Relaxed structures from a DFT study of a Ga dangling bond (backed by two As and one O) near the interface of Al2O3 on Ga-terminated GaAs(001)

They can include metastable forms and reference structures, such as a clean host or a free molecule. Learned potentials proposed many of the starting structures, and made any amorphous part.

A reaction's end (Al56As48ClGa56H2O95, net moment 1 μB), relaxed in r2SCAN:
258
Lattice="11.3358 0 0 0 11.3358 0 -0.0466 0.1965 31.2178" pbc="T T T"
Ga 8.011 2.52 0.083
O 1.742 4.027 0.219
Ga 8.655 8.68 0.153
Ga 5.816 5.47 0.326
Ga 2.624 8.788 0.257
Ga 5.222 0.415 0.487
H 9.394 3.219 0.482
Ga 0.306 11.089 0.625
Ga 2.886 2.889 0.98
As 1.318 7.147 1.5
As 7.07 7.256 1.504
As 10.052 4.599 1.678
As 4.095 10.041 1.762
As 9.873 9.979 1.807
As 6.925 1.408 1.874
As 4.381 4.43 1.965
As 1.431 1.349 2.071
Ga 8.473 5.846 3.035
Ga 5.634 8.603 3.033
Ga 11.29 2.992 3.116
Ga 2.736 5.834 3.079
Ga 11.33 8.489 3.111
Ga 8.452 0.049 3.217
Ga 5.726 2.963 3.331
Ga 2.865 11.341 3.42
As 9.858 1.561 4.536
As 1.401 4.363 4.544
As 4.196 7.222 4.501
As 7.154 4.428 4.591
As 9.881 7.163 4.564
As 1.347 9.911 4.631
As 7.026 9.956 4.571
As 4.276 1.522 4.689
Ga 11.28 0.098 5.948
Ga 5.622 5.794 5.931
Ga 5.674 0.071 6.043
Ga 2.797 2.948 6.013
Ga 8.493 2.955 6.008
Ga 11.302 5.747 5.975
Ga 2.811 8.563 6.02
Ga 8.474 8.576 5.991
As 1.366 1.496 7.385
As 7.08 1.526 7.414
As 9.904 4.341 7.418
As 4.235 4.373 7.382
As 1.381 7.156 7.41
As 7.033 7.17 7.395
As 4.217 9.998 7.416
As 9.883 10.022 7.381
Ga 2.788 0.078 8.814
Ga 8.491 0.096 8.808
Ga 5.628 2.935 8.807
Ga 11.291 2.903 8.817
Ga 8.45 5.742 8.809
Ga 2.814 5.762 8.811
Ga 5.631 8.588 8.825
Ga 11.303 8.605 8.807
As 4.215 1.498 10.203
As 9.885 1.484 10.248
As 1.389 4.329 10.175
As 7.041 4.332 10.245
As 4.201 7.192 10.241
As 9.861 7.184 10.197
As 7.068 10.018 10.196
As 1.382 10.002 10.256
Ga 5.653 0.079 11.609
Ga 2.769 2.905 11.587
Ga 5.627 5.784 11.641
Ga 11.313 5.761 11.559
Ga 8.452 8.6 11.627
Ga 11.307 0.088 11.681
Ga 8.426 2.862 11.656
Ga 2.793 8.587 11.706
As 9.915 4.312 12.934
As 4.162 4.336 12.96
As 7.006 1.448 13.113
As 1.396 1.529 13.067
As 1.339 7.118 13.06
As 7.001 7.25 13.057
As 4.274 10.031 13.058
As 9.889 9.969 13.065
Ga 8.5 5.754 14.245
Ga 2.899 0.155 14.444
Ga 5.498 2.935 14.406
Ga 11.288 2.976 14.447
Ga 2.785 5.686 14.448
Ga -0.019 8.576 14.505
Ga 8.441 11.303 14.507
Ga 5.557 8.597 14.609
As 7.003 4.433 15.566
As 9.88 1.482 15.8
As 9.841 7.034 15.821
As 1.592 9.958 15.774
As 4.008 7.173 15.893
As 4.128 1.638 15.991
As 1.367 4.303 15.957
As 7.095 9.941 16.094
Ga 8.226 2.884 16.879
Ga 0.226 0.176 16.964
Ga 5.623 5.795 17.034
Ga 5.817 0.383 17.218
Ga 0.164 5.965 17.314
Ga 8.21 7.999 17.341
Ga 2.38 2.703 17.599
Ga 2.645 8.567 17.674
O 6.996 1.769 17.868
O 6.666 7.136 17.939
O 0.905 7.666 17.89
H 5.035 4.72 18.018
O 1.29 1.219 18.179
O 8.698 3.694 18.441
O 11.162 10.388 18.413
O 4.313 8.38 18.625
O 4.78 11.217 18.677
Al 11.104 8.682 18.802
O 11.247 5.077 18.915
O 9.43 7.976 18.852
O 2.822 3.873 18.987
O 2.315 9.963 19.206
Al 7.536 2.418 19.485
Al 5.813 7.601 19.524
Al 1.114 11.27 19.546
Al 10.023 3.862 19.661
Al 4.02 9.735 19.773
Al 5.2 0.775 20.097
O 6.381 3.761 20.065
Al 4.38 4.034 20.068
Al 1.379 4.737 20.11
O 4.909 6.04 20.196
O 6.913 0.739 20.296
O 9.128 2.288 20.286
O 0.336 3.152 20.322
O 1.873 6.585 20.268
O 7.333 6.891 20.388
O 6.067 9.29 20.407
Al 8.877 7.658 20.57
O -0.02 8.579 20.579
O 4.343 2.218 20.678
O 9.04 4.896 20.847
Al 7.226 5.18 20.793
O 10.892 11.259 20.757
O 1.85 0.867 20.985
Al 3.459 6.679 21.024
O 3.831 8.428 21.144
O 8.729 9.34 21.092
Al 7.325 10.476 21.175
O 4.274 11 21.171
Al 9.73 1.105 21.332
O 3.074 4.64 21.257
Al 0.569 7.054 21.402
Al 0.889 2.194 21.645
O 0.308 5.268 21.644
Al 10.393 9.78 21.575
Al 3.378 1.172 21.809
O 9.885 7.111 22.038
O 8.559 0.214 22.197
Al 5.009 9.259 22.235
Al 9.988 5.237 22.384
O 6.741 5.191 22.506
O 10.759 1.833 22.593
O 2.154 2.726 22.796
O 6.461 10.308 22.814
O 3.533 6.536 22.897
Al 2.962 4.472 23.015
O 1.045 7.657 23.013
O 6.023 7.851 23.018
O 6.66 2.101 23.232
O 9.009 3.837 23.296
Al 5.375 6.164 23.313
O 10.74 9.655 23.307
O 3.973 0.84 23.446
Al 7.218 3.781 23.49
O 4.61 4.349 23.605
O 3.711 9.388 23.587
Al 7.642 0.313 23.722
Al 10.64 7.591 23.818
Al 2.639 7.898 23.791
Al 9.83 2.436 23.978
O 10.627 5.797 24.017
Al 7.124 8.829 24.077
O 1.473 0.659 24.246
Al 5.328 1.61 24.254
Al 3.062 10.876 24.439
O 2.012 4.429 24.54
O 8.229 10.16 24.549
Al 0.368 10.636 24.45
Al 1.526 2.553 24.584
O 8.754 7.778 24.671
O 8.756 1.353 24.788
O 11.146 3.063 24.939
O 1.75 9.66 25.011
O 6.794 4.217 25.129
O 5.262 6.269 25.067
O 6.401 0.472 25.168
Al 4.984 4.433 25.395
Al 10.855 4.781 25.398
O 4.683 2.625 25.517
O 2.32 7.162 25.468
Al 9.459 9.35 25.492
O 11.002 8.13 25.567
O 6.09 8.931 25.607
O 10.596 10.73 25.796
O 3.965 11.371 25.915
Al 2.228 5.437 26.006
Al 1.314 8.433 26.227
O 2.025 2.291 26.331
O 9.37 5.12 26.317
Al 5.833 7.311 26.328
Al 7.792 1.104 26.367
Al 5.619 10.503 26.353
Al 8.943 7.06 26.498
Al 3.69 1.701 26.583
O 3.733 4.835 26.646
Al 7.583 4.538 26.692
O 0.613 5.217 26.731
O 7.313 6.476 26.808
O 7.901 2.753 26.954
O 8.86 8.876 27.086
Al 10.545 11.084 27.513
O 6.705 11.404 27.543
O 4.6 7.202 27.579
O 9.099 0.692 27.709
Al 0.843 2.283 27.722
O 6.024 4.491 27.79
O 2.036 8.964 27.78
O 4.756 9.808 27.813
O 0.738 0.517 27.92
O 10.645 3.149 27.918
O 9.909 6.881 28.012
Al 10.362 5.128 28.104
O 4.309 1.59 28.21
Al 4.494 5.511 28.255
Al 8.977 2.565 28.352
Al 3.707 8.483 28.379
O 10.966 9.713 28.527
O 8.6 4.447 28.721
Al 9.631 8.53 28.751
Al 4.678 11.219 28.809
Al 1.364 10.331 28.933
O 1.877 2.864 29.032
O 3.014 5.421 29.123
Al 7.563 11.363 29.164
Al 6.934 4.806 29.28
O 2.928 11.277 29.343
Al 3.094 1.717 29.518
O 0.075 5.319 29.594
O 7.978 1.76 29.667
O 5.689 6.008 29.731
O 8.37 9.794 29.7
Al 1.704 4.561 29.767
O 3.564 8.513 30.071
O 5.902 11.322 30.072
Cl 10.777 1.433 30.435
O 9.808 7.737 30.474
O 1.159 10.07 30.747
O 6.878 4.179 30.923
O 3.917 1.942 31.041
Ga 10.916 6.311 31.129

A reaction's end (Al56As48ClGa56HO95), relaxed in r2SCAN:
257
Lattice="11.3358 0 0 0 11.3358 0 -0.0466 0.1965 31.2178" pbc="T T T"
Ga 8.655 8.703 0.147
Ga 8.14 2.716 0.22
O 1.738 4.041 0.231
Ga 2.592 8.783 0.248
Ga 5.804 5.516 0.324
Ga 5.247 0.449 0.486
Ga 0.316 11.127 0.628
Ga 2.885 2.897 0.983
As 9.795 4.274 1.383
As 1.264 7.119 1.475
As 7.077 7.269 1.498
As 4.103 10.039 1.732
As 9.88 9.994 1.795
As 6.968 1.433 1.858
As 4.386 4.438 1.957
As 1.45 1.347 2.085
Ga 8.476 5.73 2.921
Ga 11.215 2.974 3.008
Ga 5.624 8.595 3.019
Ga 2.71 5.827 3.051
Ga 11.314 8.478 3.089
Ga 8.451 0.043 3.217
Ga 5.726 2.953 3.323
Ga 2.873 11.311 3.41
As 9.858 1.552 4.52
As 1.343 4.338 4.468
As 9.86 7.092 4.477
As 4.177 7.212 4.477
As 7.15 4.421 4.573
As 1.338 9.891 4.612
As 7.013 9.945 4.551
As 4.27 1.506 4.67
Ga 11.273 0.082 5.925
Ga 11.287 5.728 5.932
Ga 5.607 5.785 5.904
Ga 8.46 8.521 5.927
Ga 5.669 0.061 6.031
Ga 2.757 2.934 5.955
Ga 8.487 2.943 5.987
Ga 2.801 8.549 6.004
As 4.206 4.356 7.337
As 9.866 9.984 7.332
As 1.353 1.485 7.362
As 7.074 1.516 7.397
As 9.896 4.333 7.396
As 1.364 7.137 7.38
As 7.02 7.155 7.371
As 4.207 9.989 7.399
Ga 2.779 0.072 8.795
Ga 8.485 0.07 8.775
Ga 5.608 2.928 8.776
Ga 11.282 2.895 8.796
Ga 2.801 5.749 8.783
Ga 8.441 5.733 8.788
Ga 5.625 8.58 8.805
Ga 11.29 8.591 8.779
As 4.205 1.494 10.187
As 9.874 1.469 10.221
As 1.379 4.322 10.159
As 7.025 4.324 10.22
As 4.19 7.182 10.216
As 9.85 7.177 10.18
As 1.369 9.994 10.231
As 7.06 10.011 10.179
Ga 11.305 5.758 11.545
Ga 5.646 0.077 11.593
Ga 2.762 2.904 11.574
Ga 8.415 2.855 11.63
Ga 5.618 5.78 11.623
Ga 8.446 8.596 11.614
Ga 11.3 0.084 11.662
Ga 2.784 8.583 11.683
As 9.903 4.309 12.917
As 4.154 4.337 12.95
As 1.332 7.119 13.047
As 6.993 7.248 13.044
As 4.264 10.029 13.042
As 6.999 1.449 13.099
As 1.387 1.528 13.054
As 9.882 9.968 13.054
Ga 8.494 5.754 14.235
Ga 2.894 0.158 14.433
Ga 5.494 2.94 14.396
Ga 11.281 2.98 14.435
Ga 2.781 5.692 14.44
Ga 11.312 8.581 14.496
Ga 8.436 11.307 14.496
Ga 5.55 8.601 14.598
As 6.995 4.439 15.563
As 9.873 1.488 15.792
As 9.834 7.04 15.814
As 1.586 9.967 15.77
As 1.358 4.313 15.949
As 4.002 7.18 15.89
As 4.123 1.645 15.983
As 7.088 9.95 16.086
Ga 8.225 2.894 16.876
Ga 0.226 0.191 16.961
Ga 5.622 5.808 17.034
Ga 5.814 0.398 17.215
Ga 0.162 5.98 17.311
Ga 8.208 8.014 17.337
Ga 2.377 2.722 17.595
Ga 2.645 8.582 17.673
O 6.993 1.784 17.871
O 6.665 7.15 17.939
O 0.902 7.683 17.89
H 5.037 4.735 18.024
O 1.287 1.238 18.176
O 8.702 3.706 18.438
O 11.162 10.41 18.415
O 4.314 8.402 18.626
O 4.782 11.236 18.678
Al 11.104 8.704 18.802
O 11.249 5.094 18.914
O 9.428 8.003 18.851
O 2.821 3.892 18.985
O 2.313 9.984 19.207
Al 7.538 2.439 19.486
Al 5.815 7.623 19.524
Al 1.113 11.294 19.546
Al 10.024 3.882 19.663
Al 4.018 9.757 19.773
Al 5.204 0.796 20.097
O 6.385 3.785 20.067
Al 4.382 4.056 20.064
Al 1.379 4.759 20.111
O 4.913 6.065 20.197
O 6.916 0.763 20.303
O 9.127 2.314 20.294
O 0.336 3.175 20.33
O 1.876 6.609 20.268
O 7.336 6.916 20.39
O 6.07 9.313 20.417
Al 8.877 7.69 20.571
O -0.02 8.606 20.579
O 4.346 2.24 20.678
O 9.044 4.921 20.847
Al 7.231 5.204 20.795
O 10.893 11.287 20.76
O 1.852 0.89 20.988
Al 3.462 6.702 21.024
O 3.831 8.452 21.147
O 8.733 9.371 21.099
Al 7.327 10.505 21.186
O 4.277 11.023 21.173
Al 9.732 1.132 21.34
O 3.079 4.664 21.256
Al 0.572 7.081 21.401
O 0.31 5.297 21.644
Al 10.4 9.808 21.581
Al 0.892 2.216 21.652
Al 3.382 1.194 21.811
O 9.885 7.141 22.039
O 8.561 0.247 22.211
Al 5.012 9.285 22.236
Al 9.99 5.267 22.383
O 6.749 5.217 22.51
O 10.761 1.856 22.603
O 2.159 2.751 22.799
O 6.463 10.335 22.825
O 3.538 6.56 22.897
Al 2.971 4.494 23.015
O 1.047 7.689 23.011
O 6.028 7.879 23.022
O 6.666 2.122 23.244
O 9.013 3.863 23.3
Al 5.381 6.192 23.314
O 10.744 9.693 23.315
O 3.977 0.862 23.449
Al 7.222 3.806 23.494
O 4.619 4.378 23.605
O 3.712 9.414 23.591
Al 7.649 0.35 23.739
Al 10.642 7.626 23.82
Al 2.643 7.923 23.786
Al 9.834 2.464 23.987
O 10.631 5.831 24.016
Al 7.128 8.864 24.078
O 1.476 0.694 24.255
Al 5.329 1.632 24.261
Al 3.065 10.903 24.446
O 2.023 4.454 24.542
Al 0.367 10.675 24.467
Al 1.531 2.581 24.591
O 8.235 10.194 24.558
O 8.761 7.814 24.675
O 8.757 1.393 24.818
O 11.152 3.096 24.939
O 1.751 9.7 25.02
O 6.801 4.234 25.137
O 5.275 6.295 25.068
O 6.409 0.504 25.189
Al 4.991 4.462 25.397
Al 10.859 4.812 25.392
O 4.679 2.655 25.513
O 2.323 7.194 25.464
Al 9.465 9.387 25.501
O 11.008 8.174 25.567
O 6.098 8.964 25.611
O 10.592 10.779 25.819
O 3.973 11.401 25.924
Al 2.236 5.469 26.005
Al 1.323 8.467 26.228
O 2.023 2.313 26.342
O 9.376 5.15 26.314
Al 5.839 7.342 26.33
Al 7.784 1.155 26.397
Al 5.632 10.534 26.362
Al 8.951 7.097 26.496
Al 3.693 1.734 26.589
O 3.741 4.867 26.646
Al 7.59 4.577 26.696
O 0.618 5.25 26.725
O 7.323 6.512 26.809
O 7.916 2.793 26.995
O 8.864 8.913 27.095
Al 10.531 11.11 27.545
O 4.602 7.235 27.578
O 6.682 11.478 27.583
Al 0.849 2.314 27.739
O 9.073 0.712 27.788
O 6.039 4.527 27.792
O 2.055 9.007 27.771
O 4.789 9.838 27.827
O 10.654 3.183 27.919
O 0.715 0.557 27.969
O 9.938 6.919 27.993
Al 10.389 5.169 28.087
O 4.331 1.652 28.209
Al 4.5 5.543 28.259
Al 8.992 2.64 28.399
Al 3.721 8.527 28.382
O 10.982 9.731 28.532
O 8.622 4.51 28.736
Al 9.645 8.554 28.757
Al 4.757 11.286 28.783
Al 1.391 10.365 28.927
O 1.888 2.882 29.045
O 3.027 5.428 29.131
Al 7.628 11.461 29.199
Al 6.945 4.848 29.284
O 2.974 11.3 29.31
Al 3.114 1.736 29.518
O 0.09 5.338 29.578
O 5.686 6.037 29.727
O 8.4 9.856 29.715
O 8.066 1.887 29.783
Al 1.713 4.581 29.78
O 3.538 8.504 30.07
O 5.951 11.397 30.077
Cl 10.782 1.587 30.543
O 9.777 7.729 30.465
O 1.17 10.125 30.735
O 6.908 4.245 30.935
O 3.924 1.959 31.046
Ga 10.835 6.244 31.132
